Relaxed crystal structures

Cu3TaTe2S2 (Cmm2), relaxed in HSEsol:
{"group": "Cmm2", "cell": {"a": 7.912, "b": 8.276, "c": 5.67}, "sites": [["Cu", "2a", 0, 0, 0], ["Cu", "4c", 0.25, 0.25, 0.4707], ["Ta", "2a", 0, 0, 0.4894], ["Te", "4d", 0.2725, 0, 0.7508], ["S", "4e", 0, 0.2242, 0.2541]]}

Cu3TaTe4 (P-43m), relaxed in HSEsol:
{"group": "P-43m", "cell": {"a": 5.913}, "sites": [["Ta", "1a", 0, 0, 0], ["Cu", "3d", 0.5, 0, 0], ["Te", "4e", 0.2564, 0.2564, 0.2564]]}

Mg3ZnTe4 (P-43m), relaxed in HSEsol:
{"group": "P-43m", "cell": {"a": 6.333}, "sites": [["Mg", "3c", 0, 0.5, 0.5], ["Zn", "1a", 0, 0, 0], ["Te", "4e", 0.2419, 0.2419, 0.2419]]}

Cd2ZnTe3 (Cc), relaxed in HSEsol:
{"group": "Cc", "cell": {"a": 7.754, "b": 13.463, "c": 7.742, "beta": 109.26}, "sites": [["Cd", "4a", 0, 0.0841, 0], ["Cd", "4a", 0.0018, 0.2539, 0.4994], ["Zn", "4a", 0.0007, 0.42, 0.999], ["Te", "4a", 0.1172, 0.4246, 0.3614], ["Te", "4a", 0.1207, 0.2592, 0.8816], ["Te", "4a", 0.141, 0.0843, 0.3826]]}

In2SnTe (I-42d), relaxed in HSEsol:
{"group": "I-42d", "cell": {"a": 6.524, "c": 13.215}, "sites": [["In", "8d", 0.2304, 0.25, 0.125], ["Sn", "4a", 0, 0, 0], ["Te", "4b", 0, 0, 0.5]]}

Cd3BeTe4 (P-43m), relaxed in HSEsol:
{"group": "P-43m", "cell": {"a": 6.252}, "sites": [["Cd", "3c", 0, 0.5, 0.5], ["Be", "1a", 0, 0, 0], ["Te", "4e", 0.2279, 0.2279, 0.2279]]}

Cd3BeTe4 (I-42m), relaxed in HSEsol:
{"group": "I-42m", "cell": {"a": 6.259, "c": 12.423}, "sites": [["Be", "2a", 0, 0, 0], ["Cd", "2b", 0, 0, 0.5], ["Cd", "4d", 0, 0.5, 0.25], ["Te", "8i", 0.2249, 0.2249, 0.1144]]}
